Relaxed structures from a DFT study of these cases:
- dicarbonyl(methylcyclopentadienyl)(nitrosyl)molybdenum adsorbed on a full inhibitor layer of (dimethylamino)trimethylsilane (bound by SiMe3(NMe2) → SiC5H14N* + ½ H2; 2.0 per nm²) on bare Mo(110)
- the reaction Mo(MeCp)(CO)2(NO) → O* + C8H7MoNO2* (Mo(MeCp)(CO)2(NO) = dicarbonyl(methylcyclopentadienyl)(nitrosyl)molybdenum) at a full inhibitor layer of (dimethylamino)trimethylsilane (bound by SiMe3(NMe2) → SiC5H14N* + ½ H2; 2.0 per nm²) on bare Mo(110)
- the reaction Mo(MeCp)(CO)2(NO) → Mo(MeCp)(CO)2(NO)* (between the inhibitors; Mo(MeCp)(CO)2(NO) = dicarbonyl(methylcyclopentadienyl)(nitrosyl)molybdenum) at a full inhibitor layer of (dimethylamino)trimethylsilane (bound by SiMe3(NMe2) → SiC5H14N* + ½ H2; 2.0 per nm²) on bare Mo(110)
- the reaction [C5H14NSi]* + Mo(MeCp)(CO)2(NO) → MeCp* + [C5H14NSi]Mo(CO)2(NO)* (Mo(MeCp)(CO)2(NO) = dicarbonyl(methylcyclopentadienyl)(nitrosyl)molybdenum) at a full inhibitor layer of (dimethylamino)trimethylsilane (bound by SiMe3(NMe2) → SiC5H14N* + ½ H2; 2.0 per nm²) on bare Mo(110)
- dicarbonyl(methylcyclopentadienyl)(nitrosyl)molybdenum adsorbed on a full inhibitor layer of (dimethylamino)trimethylsilane (bound by SiMe3(NMe2) → SiC5H14N* + ½ H2; 2.0 per nm²), less one molecule per cell, on bare Mo(110)
- the reaction Mo(MeCp)(CO)2(NO) → O* + C8H7MoNO2* (Mo(MeCp)(CO)2(NO) = dicarbonyl(methylcyclopentadienyl)(nitrosyl)molybdenum) at a full inhibitor layer of (dimethylamino)trimethylsilane (bound by SiMe3(NMe2) → SiC5H14N* + ½ H2; 2.0 per nm²), less one molecule per cell, on bare Mo(110)

They can include metastable forms and reference structures, such as a clean host or a free molecule. Learned potentials proposed many of the starting structures, and made any amorphous part.

A slab (C18H35Mo89N3O3Si2), relaxed in r2SCAN+rVV10 with the first 44 atoms held:
150
Lattice="12.9631 0 0 -6.1003 11.8623 0 0 0 25" pbc="T T F"
Mo 6.482 0 6
Mo 9.15 0.539 6
Mo 11.819 1.078 6
Mo 1.525 1.618 6
Mo 4.194 2.157 6
Mo 6.863 2.696 6
Mo 9.532 3.235 6
Mo -0.762 3.774 6
Mo 1.906 4.314 6
Mo 4.575 4.853 6
Mo 7.244 5.392 6
Mo -3.05 5.931 6
Mo -0.381 6.47 6
Mo 2.288 7.01 6
Mo 4.957 7.549 6
Mo 7.625 8.088 6
Mo -2.669 8.627 6
Mo 0 9.166 6
Mo 2.669 9.706 6
Mo 5.338 10.245 6
Mo -4.957 10.784 6
Mo -2.288 11.323 6
Mo 0 0 8.223
Mo 2.669 0.539 8.223
Mo 5.338 1.078 8.223
Mo 8.007 1.618 8.223
Mo 10.676 2.157 8.223
Mo 0.381 2.696 8.223
Mo 3.05 3.235 8.223
Mo 5.719 3.774 8.223
Mo 8.388 4.314 8.223
Mo -1.906 4.853 8.223
Mo 0.763 5.392 8.223
Mo 3.431 5.931 8.223
Mo 6.1 6.47 8.223
Mo 8.769 7.01 8.223
Mo -1.525 7.549 8.223
Mo 1.144 8.088 8.223
Mo 3.813 8.627 8.223
Mo 6.482 9.166 8.223
Mo -3.813 9.706 8.223
Mo -1.144 10.245 8.223
Mo 1.525 10.784 8.223
Mo 4.194 11.323 8.223
Mo 6.454 0.026 10.448
Mo -0.76 3.76 10.434
Mo 4.587 4.832 10.432
Mo 4.963 7.517 10.449
Mo 7.615 8.096 10.41
Mo -0.006 9.17 10.436
Mo 5.356 10.237 10.406
Mo -2.3 11.315 10.434
Mo 9.133 0.534 10.471
Mo 11.806 1.07 10.473
Mo 1.528 1.624 10.467
Mo 4.184 2.135 10.461
Mo 6.878 2.718 10.453
Mo 9.513 3.22 10.492
Mo 1.915 4.329 10.475
Mo 7.252 5.394 10.47
Mo 9.896 5.919 10.462
Mo -0.375 6.482 10.479
Mo 2.303 7.001 10.484
Mo -2.666 8.629 10.473
Mo 2.681 9.695 10.459
Mo -4.939 10.805 10.464
Mo 5.303 1.095 12.523
Mo -0.016 0.037 12.58
Mo 10.713 2.205 12.574
Mo 3.043 3.318 12.572
Mo 5.711 3.799 12.572
Mo -1.944 4.837 12.601
Mo 0.731 5.345 12.596
Mo 6.117 6.478 12.551
Mo 8.803 6.971 12.603
Mo -1.545 7.549 12.599
Mo 3.935 8.718 12.593
Mo 6.511 9.19 12.561
Mo -3.836 9.72 12.57
Mo 1.452 10.754 12.557
Mo 2.634 0.521 12.725
Mo 8.008 1.571 12.749
Mo 0.393 2.676 12.657
Mo 1.127 8.061 12.75
Mo -1.149 10.184 12.695
Mo 4.206 11.31 12.736
Mo 8.328 4.247 12.781
Mo 3.447 5.955 12.767
N 2.795 7.797 14.006
C 2.746 11.778 14.119
C 0.452 9.775 14.336
C 1.525 3.442 14.45
C -2.708 6.516 14.354
H 2.641 3.694 14.541
H -2.106 5.57 14.567
O 3.161 6.573 14.647
O 8.286 0.97 14.717
O -0.738 9.91 14.795
H 1.096 4.347 14.93
H -2.072 7.284 14.851
Mo 2.375 9.708 14.866
H 4.806 0.475 15.08
N 2.71 0.776 15.108
H 6.491 6.933 15.138
H 4.306 2.183 15.19
N 8.479 4.393 15.21
H 12.454 0.472 15.288
H 6.365 4.567 15.349
H -2.891 10.611 15.438
H -4.636 10.945 15.427
C 4.078 1.169 15.524
H 9.346 2.487 15.518
H 10.513 3.816 15.491
H 7.008 2.926 15.58
Si 8.876 6.119 15.579
Si 1.484 2.011 15.661
H 7.554 8.194 15.729
C -3.663 11.322 15.744
C 9.517 3.518 15.822
C 7.177 3.984 15.792
C 7.316 7.131 15.829
C -0.149 1.18 16.04
H -0.917 1.956 16.127
H 4.93 9.529 16.493
H 4.19 1.112 16.614
H 6.908 0.523 16.725
H 3.203 7.484 16.719
C 3.871 9.608 16.686
H 3.518 11.816 16.709
C 2.961 8.53 16.827
C 3.122 10.815 16.79
H -3.64 11.407 16.841
H 9.472 3.579 16.917
H 7.17 4.129 16.883
H 6.954 6.953 16.85
H -0.081 0.665 17.005
C 1.661 9.066 17.002
C 1.753 10.492 17
H -0.311 11.031 16.95
H 0.747 8.502 17.114
H 2.967 3.288 17.238
C 2.067 2.676 17.322
H -2.283 5.756 17.302
C 9.695 6.224 17.271
C 0.644 11.451 17.264
H -3.138 7.284 17.515
H 1.277 3.313 17.731
H 2.255 1.885 18.053
H 9.08 5.786 18.062
H 0.588 11.674 18.334

A slab (C18H35Mo89N3O3Si2), relaxed in r2SCAN+rVV10 with the first 44 atoms held:
150
Lattice="12.9631 0 0 -6.1003 11.8623 0 0 0 25" pbc="T T F"
Mo 6.482 0 6
Mo 9.15 0.539 6
Mo 11.819 1.078 6
Mo 1.525 1.618 6
Mo 4.194 2.157 6
Mo 6.863 2.696 6
Mo 9.532 3.235 6
Mo -0.762 3.774 6
Mo 1.906 4.314 6
Mo 4.575 4.853 6
Mo 7.244 5.392 6
Mo -3.05 5.931 6
Mo -0.381 6.47 6
Mo 2.288 7.01 6
Mo 4.957 7.549 6
Mo 7.625 8.088 6
Mo -2.669 8.627 6
Mo 0 9.166 6
Mo 2.669 9.706 6
Mo 5.338 10.245 6
Mo -4.957 10.784 6
Mo -2.288 11.323 6
Mo 0 0 8.223
Mo 2.669 0.539 8.223
Mo 5.338 1.078 8.223
Mo 8.007 1.618 8.223
Mo 10.676 2.157 8.223
Mo 0.381 2.696 8.223
Mo 3.05 3.235 8.223
Mo 5.719 3.774 8.223
Mo 8.388 4.314 8.223
Mo -1.906 4.853 8.223
Mo 0.763 5.392 8.223
Mo 3.431 5.931 8.223
Mo 6.1 6.47 8.223
Mo 8.769 7.01 8.223
Mo -1.525 7.549 8.223
Mo 1.144 8.088 8.223
Mo 3.813 8.627 8.223
Mo 6.482 9.166 8.223
Mo -3.813 9.706 8.223
Mo -1.144 10.245 8.223
Mo 1.525 10.784 8.223
Mo 4.194 11.323 8.223
Mo 4.193 2.151 10.439
Mo -0.749 3.76 10.43
Mo 4.568 4.856 10.445
Mo -0.404 6.461 10.437
Mo 4.998 7.559 10.445
Mo 7.622 8.097 10.404
Mo -2.678 8.612 10.445
Mo 6.491 0.03 10.471
Mo 9.126 0.542 10.467
Mo 11.814 1.069 10.459
Mo 1.545 1.619 10.455
Mo 6.864 2.729 10.466
Mo 9.531 3.232 10.468
Mo 1.892 4.313 10.45
Mo 7.258 5.4 10.483
Mo 9.901 5.92 10.455
Mo 2.302 7.023 10.472
Mo 0.013 9.18 10.485
Mo 2.701 9.724 10.486
Mo 5.327 10.225 10.46
Mo -4.946 10.782 10.469
Mo -2.275 11.33 10.463
Mo 3.474 5.973 12.55
Mo 0.046 0.085 12.553
Mo 5.384 1.064 12.633
Mo 10.727 2.233 12.59
Mo 0.387 2.683 12.627
Mo 3.073 3.276 12.591
Mo 5.674 3.754 12.569
Mo -1.948 4.835 12.592
Mo 0.797 5.356 12.622
Mo 6.11 6.523 12.555
Mo 8.839 7.014 12.603
Mo -1.524 7.555 12.627
Mo 1.046 7.946 12.643
Mo -3.786 9.71 12.575
Mo -1.208 10.18 12.604
Mo 2.633 0.569 12.728
Mo 8.091 1.703 12.694
Mo 3.773 8.631 12.722
Mo 6.513 9.185 12.685
Mo 4.262 11.418 12.711
Mo 8.28 4.361 12.764
Mo 1.532 10.746 12.761
O -0.153 11.363 13.825
N 2.088 9.062 13.894
C 8.776 0.145 14.236
C 5.011 9.902 14.229
C -2.58 6.406 14.326
C 1.487 3.49 14.412
H 2.61 3.678 14.546
H -1.996 5.425 14.501
O 8.265 1.254 14.703
O 6.197 9.542 14.69
H -1.846 7.151 14.75
H 1.079 4.41 14.889
H 6.5 6.574 14.88
H 5.793 4.928 15.029
Mo 3.192 10.222 15.012
N 2.553 0.786 15.16
N 7.905 4.995 15.226
H 12.293 0.537 15.288
H 4.611 0.345 15.387
H 4.238 2.074 15.351
C 6.574 5.603 15.402
H -3.18 10.59 15.422
H -4.902 11.004 15.359
Si 1.343 2.066 15.635
H 7.119 3.085 15.627
C 3.896 1.102 15.713
Si 9.203 6.153 15.741
H 7.849 8.278 15.728
C -3.929 11.331 15.726
H 8.845 3.217 15.903
C -0.326 1.299 15.99
H 11.879 2.09 15.983
C 7.9 3.741 16.013
H 2.071 7.042 15.973
H 3.788 6.89 16.343
C 8.508 7.746 16.415
H 6.359 5.808 16.463
H -3.605 8.4 16.635
C 2.842 7.299 16.705
H 0.809 9.433 16.693
H 3.873 1.112 16.81
H -2.27 4.439 16.791
H -3.952 11.365 16.826
C 2.935 8.778 16.884
C 1.841 9.695 16.881
H -0.296 0.861 16.994
H 7.866 0.055 17.062
H 7.705 3.94 17.075
C 10.196 5.355 17.118
H 5.126 9.156 17.075
C 4.118 9.547 17.07
C 2.345 11.006 17.069
H 2.796 3.347 17.242
C 3.756 10.916 17.193
C 1.866 2.778 17.298
H 4.436 11.746 17.308
H -1.988 6.06 17.423
H 7.975 7.578 17.355
H 1.08 3.464 17.63
H 2.595 6.806 17.65
H 9.598 5.12 18.001
H 1.977 2.015 18.074

A slab (C18H35Mo89N3O3Si2), relaxed in r2SCAN+rVV10 with the first 44 atoms held:
150
Lattice="12.9631 0 0 -6.1003 11.8623 0 0 0 25" pbc="T T F"
Mo 6.482 0 6
Mo 9.15 0.539 6
Mo 11.819 1.078 6
Mo 1.525 1.618 6
Mo 4.194 2.157 6
Mo 6.863 2.696 6
Mo 9.532 3.235 6
Mo -0.762 3.774 6
Mo 1.906 4.314 6
Mo 4.575 4.853 6
Mo 7.244 5.392 6
Mo -3.05 5.931 6
Mo -0.381 6.47 6
Mo 2.288 7.01 6
Mo 4.957 7.549 6
Mo 7.625 8.088 6
Mo -2.669 8.627 6
Mo 0 9.166 6
Mo 2.669 9.706 6
Mo 5.338 10.245 6
Mo -4.957 10.784 6
Mo -2.288 11.323 6
Mo 0 0 8.223
Mo 2.669 0.539 8.223
Mo 5.338 1.078 8.223
Mo 8.007 1.618 8.223
Mo 10.676 2.157 8.223
Mo 0.381 2.696 8.223
Mo 3.05 3.235 8.223
Mo 5.719 3.774 8.223
Mo 8.388 4.314 8.223
Mo -1.906 4.853 8.223
Mo 0.763 5.392 8.223
Mo 3.431 5.931 8.223
Mo 6.1 6.47 8.223
Mo 8.769 7.01 8.223
Mo -1.525 7.549 8.223
Mo 1.144 8.088 8.223
Mo 3.813 8.627 8.223
Mo 6.482 9.166 8.223
Mo -3.813 9.706 8.223
Mo -1.144 10.245 8.223
Mo 1.525 10.784 8.223
Mo 4.194 11.323 8.223
Mo 6.454 0.027 10.447
Mo -0.76 3.759 10.433
Mo 4.587 4.832 10.433
Mo 4.963 7.517 10.449
Mo 7.614 8.095 10.411
Mo -0.006 9.17 10.433
Mo 5.355 10.238 10.409
Mo -2.301 11.316 10.433
Mo 9.135 0.535 10.472
Mo 11.806 1.07 10.476
Mo 1.528 1.623 10.469
Mo 4.184 2.135 10.463
Mo 6.878 2.718 10.454
Mo 9.513 3.219 10.492
Mo 1.916 4.327 10.477
Mo 7.251 5.394 10.47
Mo 9.894 5.918 10.461
Mo -0.374 6.481 10.479
Mo 2.305 7.002 10.48
Mo -2.667 8.627 10.473
Mo 2.682 9.695 10.459
Mo -4.94 10.805 10.465
Mo 5.305 1.095 12.523
Mo 1.458 10.759 12.547
Mo -0.016 0.036 12.581
Mo 10.716 2.204 12.574
Mo 3.041 3.315 12.579
Mo 5.71 3.798 12.574
Mo -1.942 4.836 12.599
Mo 0.728 5.35 12.588
Mo 6.114 6.477 12.552
Mo 8.805 6.968 12.605
Mo -1.544 7.549 12.597
Mo 3.938 8.715 12.594
Mo 6.51 9.188 12.563
Mo -3.838 9.715 12.57
Mo 2.642 0.514 12.724
Mo 0.4 2.673 12.666
Mo 1.121 8.066 12.746
Mo -1.151 10.184 12.688
Mo 4.202 11.311 12.746
Mo 8.007 1.572 12.751
Mo 8.329 4.245 12.782
Mo 3.442 5.955 12.767
N 2.787 7.792 14.002
C 2.735 11.779 14.128
C 0.445 9.768 14.306
C -2.7 6.511 14.351
C 1.543 3.394 14.475
H 2.655 3.658 14.562
H -2.092 5.568 14.561
O 3.128 6.562 14.649
O 8.254 0.965 14.717
H -2.061 7.281 14.843
O -0.737 9.936 14.785
Mo 2.362 9.7 14.856
H 1.103 4.292 14.954
H 4.822 0.405 15.089
N 2.726 0.724 15.114
H 4.335 2.117 15.21
N 8.494 4.386 15.212
H 6.52 6.933 15.157
H 12.467 0.438 15.285
H 6.381 4.565 15.361
H -2.896 10.55 15.416
H -4.638 10.904 15.411
C 4.099 1.102 15.535
H 9.354 2.475 15.506
H 10.528 3.799 15.478
H 7.023 2.923 15.596
Si 8.899 6.11 15.588
Si 1.507 1.959 15.678
C -3.66 11.264 15.731
C 9.533 3.504 15.813
C 7.193 3.981 15.802
C 7.345 7.126 15.849
H 7.586 8.188 15.753
C -0.13 1.133 16.046
H -0.894 1.911 16.143
H 0.818 6.918 16.491
H 4.207 1.037 16.626
H -0.367 8.229 16.63
H 4.839 9.877 16.628
H 3.473 7.564 16.685
H 9.147 0.024 16.811
C 3.054 8.552 16.807
C 3.773 9.77 16.756
C 2.827 10.831 16.848
H -3.635 11.333 16.829
H 9.494 3.56 16.909
H 7.192 4.131 16.892
H 6.985 6.944 16.87
C 1.663 8.835 16.918
C 1.534 10.26 16.95
H -0.067 0.604 17.003
C 0.564 7.831 17.035
H 0.601 10.801 17.004
C 2.091 2.609 17.345
H 2.997 3.213 17.268
H -2.241 5.737 17.288
C 9.736 6.203 17.273
H -3.095 7.261 17.523
H 1.305 3.251 17.755
H 2.269 1.813 18.072
H 9.13 5.759 18.068
H 0.394 7.565 18.083

A slab (C10H28Mo88N2Si2), relaxed in r2SCAN+rVV10 with the first 44 atoms held:
130
Lattice="12.9631 0 0 -6.1003 11.8623 0 0 0 25" pbc="T T F"
Mo 6.482 0 6
Mo 9.15 0.539 6
Mo 11.819 1.078 6
Mo 1.525 1.618 6
Mo 4.194 2.157 6
Mo 6.863 2.696 6
Mo 9.532 3.235 6
Mo -0.762 3.774 6
Mo 1.906 4.314 6
Mo 4.575 4.853 6
Mo 7.244 5.392 6
Mo -3.05 5.931 6
Mo -0.381 6.47 6
Mo 2.288 7.01 6
Mo 4.957 7.549 6
Mo 7.625 8.088 6
Mo -2.669 8.627 6
Mo 0 9.166 6
Mo 2.669 9.706 6
Mo 5.338 10.245 6
Mo -4.957 10.784 6
Mo -2.288 11.323 6
Mo 0 0 8.223
Mo 2.669 0.539 8.223
Mo 5.338 1.078 8.223
Mo 8.007 1.618 8.223
Mo 10.676 2.157 8.223
Mo 0.381 2.696 8.223
Mo 3.05 3.235 8.223
Mo 5.719 3.774 8.223
Mo 8.388 4.314 8.223
Mo -1.906 4.853 8.223
Mo 0.763 5.392 8.223
Mo 3.431 5.931 8.223
Mo 6.1 6.47 8.223
Mo 8.769 7.01 8.223
Mo -1.525 7.549 8.223
Mo 1.144 8.088 8.223
Mo 3.813 8.627 8.223
Mo 6.482 9.166 8.223
Mo -3.813 9.706 8.223
Mo -1.144 10.245 8.223
Mo 1.525 10.784 8.223
Mo 4.194 11.323 8.223
Mo 4.576 4.852 10.449
Mo 7.236 5.385 10.444
Mo 4.956 7.549 10.446
Mo 7.621 8.095 10.447
Mo 6.481 0.007 10.46
Mo 9.145 0.538 10.46
Mo 11.816 1.084 10.456
Mo 1.531 1.621 10.474
Mo 4.197 2.137 10.461
Mo 6.876 2.71 10.468
Mo 9.525 3.231 10.455
Mo -0.759 3.773 10.463
Mo 1.905 4.313 10.464
Mo 9.912 5.914 10.465
Mo -0.368 6.478 10.459
Mo 2.286 7.018 10.461
Mo -2.667 8.629 10.464
Mo -0.006 9.165 10.471
Mo 2.667 9.711 10.462
Mo 5.337 10.237 10.457
Mo -4.942 10.806 10.474
Mo -2.294 11.32 10.469
Mo -1.888 4.824 12.54
Mo 8.742 6.982 12.53
Mo 0.006 0.006 12.594
Mo 5.338 1.094 12.598
Mo 8.022 1.638 12.58
Mo 10.678 2.129 12.582
Mo 0.402 2.659 12.637
Mo 3.047 3.309 12.585
Mo 5.719 3.814 12.578
Mo 0.789 5.395 12.609
Mo 3.458 5.992 12.58
Mo 6.09 6.487 12.604
Mo -1.54 7.583 12.645
Mo 1.135 8.083 12.611
Mo 3.796 8.642 12.61
Mo 6.461 9.175 12.558
Mo -3.776 9.675 12.641
Mo -1.1 10.263 12.576
Mo 1.528 10.789 12.61
Mo 4.186 11.328 12.589
Mo 2.658 0.507 12.736
Mo 8.38 4.338 12.768
C -3.325 7.733 14.409
C 1.509 3.4 14.463
H 2.614 3.68 14.56
H -2.242 7.615 14.711
H -3.613 8.741 14.798
H 1.051 4.294 14.936
H -2.013 4.908 14.97
H 4.873 0.577 15.104
N 2.766 0.788 15.143
N 8.821 4.805 15.107
H 12.543 0.34 15.24
H 4.307 2.261 15.205
H 10.268 3.266 15.17
H 6.18 6.55 15.154
C 10.165 4.312 15.471
H -2.722 10.676 15.537
H -4.484 10.899 15.491
C 4.116 1.244 15.55
H 7.964 2.948 15.638
H 6.822 4.298 15.606
Si 8.69 6.575 15.565
Si 1.486 1.974 15.674
H 6.77 8.107 15.722
C 6.897 7.026 15.835
C -3.543 11.345 15.814
C 7.836 4.006 15.881
C -0.113 1.065 16.001
H 12.038 1.794 16.073
H 4.238 1.198 16.64
H 10.347 4.391 16.551
H 6.591 6.756 16.851
H -3.543 11.458 16.908
H -0.049 0.543 16.962
H 7.981 4.143 16.962
H -2.369 6.672 17.209
H 2.886 3.288 17.296
C -3.456 6.758 17.252
C 2.004 2.648 17.352
H -3.686 7.764 17.617
H 1.184 3.257 17.746
H 9.133 6.052 17.998
H 2.198 1.86 18.085
